Relaxed structures from a DFT study of one Ta atom on free-standing monolayer 1H-MoS2 with one S vacancy in the upper face

They can include metastable forms and reference structures, such as a clean host or a free molecule. Learned potentials proposed many of the starting structures, and made any amorphous part.

A slab (Mo27S53Ta, net moment 3 μB), relaxed in r2SCAN+rVV10:
81
Lattice="14.2758 8.2421 0 -14.2758 8.2421 0 0 0 17" pbc="T T F"
S -3.48 10.793 6.528
S 1.65 2.953 6.637
S -1.579 2.813 6.694
S -3.201 5.492 6.729
S 0.023 5.56 6.718
S -4.895 8.144 6.721
S -1.605 8.212 6.695
S 1.617 8.26 6.741
S 0.093 10.925 6.695
S 0.082 0.118 6.818
S -4.752 2.742 6.767
S 4.768 2.767 6.804
S -6.404 5.464 6.774
S 6.4 5.506 6.812
S 3.237 5.58 6.755
S -7.991 8.237 6.808
S 7.968 8.221 6.799
S 11.164 8.212 6.807
S -11.058 8.257 6.773
S 4.809 8.259 6.783
S -6.432 10.973 6.784
S 3.229 11 6.759
S 6.349 10.985 6.799
S -1.649 13.56 6.819
S 4.698 13.75 6.828
S -4.674 13.758 6.854
S 1.333 13.877 7.153
Mo -1.857 11.507 8.015
Mo 1.693 1.194 8.204
Mo -3.285 9.042 8.228
Mo -1.559 1.028 8.269
Mo -3.155 3.688 8.293
Mo 0.027 3.73 8.254
Mo 3.2 3.77 8.311
Mo -4.8 6.368 8.307
Mo -1.597 6.418 8.268
Mo 4.804 6.445 8.346
Mo 1.614 6.454 8.301
Mo -6.393 9.127 8.339
Mo -0.013 9.148 8.257
Mo 3.205 9.166 8.329
Mo 9.55 9.172 8.331
Mo -4.804 11.851 8.299
Mo 7.937 11.895 8.337
Mo 6.334 3.673 8.366
Mo -11.085 6.448 8.442
Mo -7.956 6.4 8.361
Mo 7.99 6.406 8.375
Mo -9.549 9.179 8.374
Mo 6.381 9.156 8.354
Mo 1.729 11.818 8.394
Mo 4.766 11.901 8.372
Mo -3.022 14.679 8.45
Mo -0.432 13.292 8.806
Ta 0.408 15.632 8.963
S -1.512 2.787 9.844
S 1.585 2.879 9.849
S 0 5.538 9.828
S -1.626 8.239 9.801
S -3.247 10.855 9.787
S -0.117 11.067 9.828
S -4.721 2.77 9.876
S 4.731 2.794 9.911
S -6.35 5.473 9.897
S -3.162 5.5 9.85
S 6.38 5.511 9.919
S 3.191 5.567 9.886
S -7.966 8.24 9.92
S -4.801 8.179 9.864
S 7.987 8.25 9.914
S -11.257 8.32 9.935
S 1.561 8.275 9.852
S 4.787 8.254 9.903
S 11.181 8.379 9.885
S -6.363 10.968 9.898
S 6.377 10.984 9.911
S -4.667 13.693 9.901
S -9.496 5.498 9.95
S 3.241 10.924 9.957
S 1.705 13.671 10.141
S -1.425 14.509 10.472

A slab (Mo27S53Ta, net moment 3 μB), relaxed in r2SCAN+rVV10:
81
Lattice="14.2758 8.2421 0 -14.2758 8.2421 0 0 0 17" pbc="T T F"
S -7.61 8.072 6.529
S 10.887 8.192 6.634
S 4.764 2.859 6.695
S 6.31 5.512 6.74
S 9.444 5.481 6.717
S -4.609 8.171 6.722
S -6.314 10.987 6.695
S -3.16 10.966 6.73
S -1.65 13.71 6.695
S -1.625 2.778 6.774
S -6.29 5.427 6.786
S -3.142 5.444 6.81
S 0.015 5.437 6.827
S 3.131 5.539 6.758
S -1.534 8.206 6.774
S 1.584 8.248 6.8
S -10.922 8.277 6.821
S 4.714 8.278 6.783
S 7.819 8.256 6.754
S 14.129 8.254 6.819
S -0.003 10.999 6.768
S 3.168 11.033 6.8
S 6.303 11.033 6.813
S 9.492 10.987 6.805
S 1.577 13.806 6.809
S -9.582 5.558 6.856
S 1.585 2.457 7.153
Mo -9.04 9.122 8.016
Mo -6.191 9.117 8.228
Mo 12.388 9.107 8.201
Mo -7.864 6.398 8.3
Mo -4.711 6.383 8.341
Mo 4.731 6.435 8.328
Mo 7.875 6.412 8.3
Mo 11.027 6.4 8.253
Mo -3.118 9.143 8.308
Mo 9.406 9.127 8.311
Mo 0.002 9.168 8.338
Mo 6.287 9.181 8.346
Mo -7.92 11.899 8.257
Mo -4.764 11.892 8.268
Mo -1.62 11.908 8.294
Mo 1.553 11.927 8.332
Mo -0.115 14.622 8.27
Mo -3.177 3.623 8.375
Mo -0.044 3.662 8.442
Mo 3.173 3.831 8.393
Mo -1.568 6.393 8.362
Mo 1.582 6.42 8.372
Mo 3.151 9.191 8.355
Mo 7.924 11.891 8.367
Mo 4.729 11.959 8.376
Mo -11.206 6.528 8.452
Mo -11.299 9.467 8.806
Ta 0.526 0.786 8.964
S 9.475 5.473 9.827
S -7.78 8.245 9.789
S 10.985 8.174 9.848
S -9.529 10.85 9.828
S -6.327 10.957 9.801
S -1.663 13.782 9.844
S -1.574 2.568 9.935
S -6.321 5.489 9.899
S -3.156 5.463 9.922
S 6.324 5.456 9.851
S -9.53 5.597 9.902
S -4.686 8.237 9.865
S -1.569 8.248 9.898
S 7.854 8.222 9.886
S 1.571 8.273 9.912
S 4.73 8.261 9.903
S 9.488 10.941 9.911
S -3.187 10.996 9.851
S -0.042 11.011 9.877
S 3.134 11.034 9.915
S 6.309 11.012 9.92
S 1.424 13.736 9.887
S -0.017 5.512 9.951
S 3.192 5.588 9.957
S 1.583 2.887 10.141
S -11.861 7.998 10.471

A slab (Mo27S53Ta, net moment 3 μB), relaxed in r2SCAN+rVV10:
81
Lattice="14.2758 8.2421 0 -14.2758 8.2421 0 0 0 17" pbc="T T F"
S -11.037 8.221 6.726
S 1.595 2.879 6.814
S -0.101 16.41 6.816
S 4.797 2.82 6.874
S -7.851 8.195 6.877
S 1.618 13.723 6.935
S 4.767 13.729 6.948
S -1.588 2.751 6.964
S -6.31 5.469 6.977
S -3.153 5.494 6.997
S -0.002 5.512 6.982
S 6.372 5.496 7.001
S 3.196 5.564 6.953
S -4.731 8.236 6.989
S -1.572 8.248 7.009
S 7.938 8.241 7.018
S 11.089 8.236 6.988
S 1.597 8.262 7.002
S 4.781 8.262 7.007
S -6.328 10.995 6.98
S -3.168 10.978 7.001
S 0.017 10.99 6.998
S 3.192 10.99 6.996
S 6.355 10.991 7.007
S 9.529 10.978 7.003
S -4.758 13.733 7.003
S -1.607 13.701 6.965
Ta 1.6 0.925 8.217
Mo -9.512 9.174 8.322
Mo 3.2 3.691 8.444
Mo -1.564 0.914 8.499
Mo 0.017 3.646 8.496
Mo -3.154 3.659 8.548
Mo -7.926 6.401 8.489
Mo -4.746 6.405 8.546
Mo 1.6 6.415 8.537
Mo 4.775 6.418 8.547
Mo -11.092 6.505 8.451
Mo -6.347 9.151 8.511
Mo -7.93 11.878 8.527
Mo -1.578 11.9 8.548
Mo 1.614 11.925 8.536
Mo 4.761 11.928 8.546
Mo -3.159 14.645 8.544
Mo 0.023 14.627 8.464
Mo -6.33 3.661 8.556
Mo -1.572 6.411 8.558
Mo 7.942 6.405 8.57
Mo -3.166 9.153 8.562
Mo 0.015 9.167 8.563
Mo 3.187 9.168 8.562
Mo 6.357 9.167 8.573
Mo 9.532 9.152 8.566
Mo -4.753 11.899 8.556
S 1.697 2.666 10.039
S -14.127 8.228 9.986
S -8.032 8.239 9.997
S 1.64 13.83 10.042
S -4.738 2.748 10.114
S -1.547 2.725 10.073
S -6.355 5.508 10.085
S -3.161 5.49 10.108
S 0.026 5.46 10.085
S 3.187 5.473 10.066
S 6.343 5.462 10.102
S -9.551 5.594 10.057
S -4.779 8.24 10.097
S -1.573 8.242 10.118
S 1.6 8.238 10.112
S 4.769 8.242 10.119
S 7.946 8.241 10.127
S 11.156 8.241 10.092
S -9.614 10.887 10.068
S -6.353 10.964 10.089
S -3.162 10.989 10.113
S 0.026 11.015 10.106
S 3.184 11.015 10.108
S 6.346 11.017 10.117
S -4.738 13.731 10.116
S -1.542 13.748 10.074
Mo -11.153 8.868 10.274

A slab (Mo27S53Ta, net moment 3 μB), relaxed in r2SCAN+rVV10:
81
Lattice="14.2758 8.2421 0 -14.2758 8.2421 0 0 0 17" pbc="T T F"
S 0.012 15.793 5.922
Ta 0.013 0.946 7.349
S -1.589 2.759 7.815
S 1.614 2.759 7.815
S -9.491 5.492 7.942
S -3.172 5.508 7.947
S 0.013 5.504 7.933
S 3.197 5.508 7.947
S -11.05 8.246 7.894
S 11.076 8.246 7.894
S -9.468 10.988 7.948
S 9.493 10.988 7.948
S -4.76 13.735 7.942
S -1.555 13.78 7.904
S 1.58 13.78 7.904
S -6.332 5.505 7.962
S 6.357 5.505 7.962
S -7.901 8.248 7.96
S 7.926 8.248 7.96
S -4.735 8.258 7.969
S -1.571 8.256 7.963
S 1.596 8.256 7.963
S 4.76 8.259 7.969
S -6.322 10.993 7.965
S -3.145 11.011 7.959
S 0.013 11.01 7.955
S 3.17 11.011 7.959
S 6.347 10.993 7.965
Mo 0.012 14.86 9.35
Mo 0.013 3.637 9.448
Mo -12.617 9.093 9.432
Mo 12.643 9.094 9.432
Mo -3.173 3.646 9.472
Mo 3.199 3.647 9.472
Mo -6.339 3.67 9.515
Mo -11.1 6.437 9.462
Mo -7.918 6.419 9.514
Mo -4.741 6.417 9.516
Mo -1.571 6.402 9.501
Mo 1.596 6.402 9.501
Mo 4.766 6.417 9.516
Mo 7.943 6.419 9.514
Mo 11.126 6.437 9.462
Mo -9.496 9.158 9.509
Mo -6.324 9.164 9.524
Mo -3.148 9.178 9.522
Mo 0.013 9.175 9.518
Mo 3.173 9.178 9.522
Mo 6.35 9.165 9.524
Mo 9.521 9.158 9.509
Mo -7.912 11.912 9.515
Mo -4.736 11.918 9.512
Mo 4.762 11.918 9.512
Mo -1.554 11.956 9.499
Mo 1.579 11.956 9.498
S -1.546 2.671 10.985
S 1.571 2.67 10.985
S 0.013 5.447 11.036
S -9.534 5.513 11.05
S -4.716 13.756 11.05
S -1.475 13.896 10.979
S 1.5 13.896 10.979
S -4.732 2.752 11.057
S 4.757 2.752 11.057
S -6.332 5.502 11.073
S -3.152 5.463 11.053
S 3.177 5.463 11.053
S 6.358 5.502 11.073
S -11.124 8.206 11.067
S -7.919 8.246 11.076
S -1.567 8.239 11.069
S 1.592 8.239 11.069
S 7.945 8.246 11.076
S 11.15 8.206 11.067
S -4.732 8.251 11.078
S 4.757 8.251 11.078
S -6.322 11.003 11.075
S -3.132 11.034 11.068
S 0.013 11.035 11.063
S 3.157 11.034 11.068
S 6.347 11.003 11.075

A slab (Mo27S53Ta, net moment 3 μB), relaxed in r2SCAN+rVV10:
81
Lattice="14.2758 8.2421 0 -14.2758 8.2421 0 0 0 17" pbc="T T F"
S -1.964 3.007 5.784
Ta -0.955 2.248 7.556
S 1.498 2.729 7.928
S -14.274 8.241 7.896
S -6.314 5.471 8.046
S 3.163 5.503 8.045
S 6.353 5.495 8.034
S -11.103 8.247 7.965
S -7.918 8.229 8.022
S -9.518 10.987 8.015
S -6.328 10.973 8.029
S -3.156 10.973 8.047
S 3.176 10.975 8.045
S 6.374 10.975 8.049
S -4.743 13.741 8.029
S -1.576 13.717 8.007
S 1.561 13.714 7.99
S 4.77 13.718 8.017
S -4.68 2.732 8.067
S -3.12 5.421 8.079
S -0.018 5.469 8.094
S -4.733 8.209 8.053
S -1.579 8.22 8.074
S 1.584 8.225 8.068
S 4.765 8.237 8.055
S 7.957 8.248 8.056
S 11.173 8.327 8.079
S 0.005 10.968 8.052
Mo -12.723 9.123 9.482
Mo -0.008 14.701 9.512
Mo 3.146 14.659 9.534
Mo -6.312 3.648 9.609
Mo -3.089 3.587 9.628
Mo 3.152 3.643 9.561
Mo -7.926 6.399 9.581
Mo -4.735 6.374 9.614
Mo -1.578 6.388 9.638
Mo 1.589 6.396 9.633
Mo 4.762 6.395 9.599
Mo 7.946 6.404 9.594
Mo -9.533 9.148 9.557
Mo -6.339 9.14 9.588
Mo -3.164 9.149 9.614
Mo 6.359 9.147 9.609
Mo 0.006 9.151 9.624
Mo 3.177 9.153 9.612
Mo 9.543 9.156 9.626
Mo -7.927 11.893 9.574
Mo -4.747 11.9 9.587
Mo -1.571 11.909 9.597
Mo 1.583 11.911 9.59
Mo 4.767 11.899 9.59
Mo -3.145 14.66 9.58
Mo 0.027 3.648 9.676
Mo 12.783 9.027 9.708
S 1.593 2.631 11.128
S 6.356 5.473 11.143
S -11.189 8.228 11.082
S -7.951 8.234 11.13
S -9.532 10.978 11.114
S -6.342 10.978 11.136
S -4.733 13.731 11.137
S 4.733 13.75 11.116
S -1.53 13.809 11.118
S 1.547 13.817 11.103
S -1.507 2.642 11.196
S -4.716 2.739 11.179
S -3.156 5.431 11.177
S 3.181 5.444 11.151
S -6.344 5.483 11.154
S 0.002 5.504 11.216
S -4.758 8.222 11.159
S -1.588 8.239 11.181
S 1.599 8.24 11.179
S 4.767 8.227 11.161
S 7.942 8.225 11.166
S 11.128 8.197 11.192
S -3.164 11 11.157
S 0.01 11.002 11.163
S 3.176 11.005 11.153
S 6.357 10.987 11.155
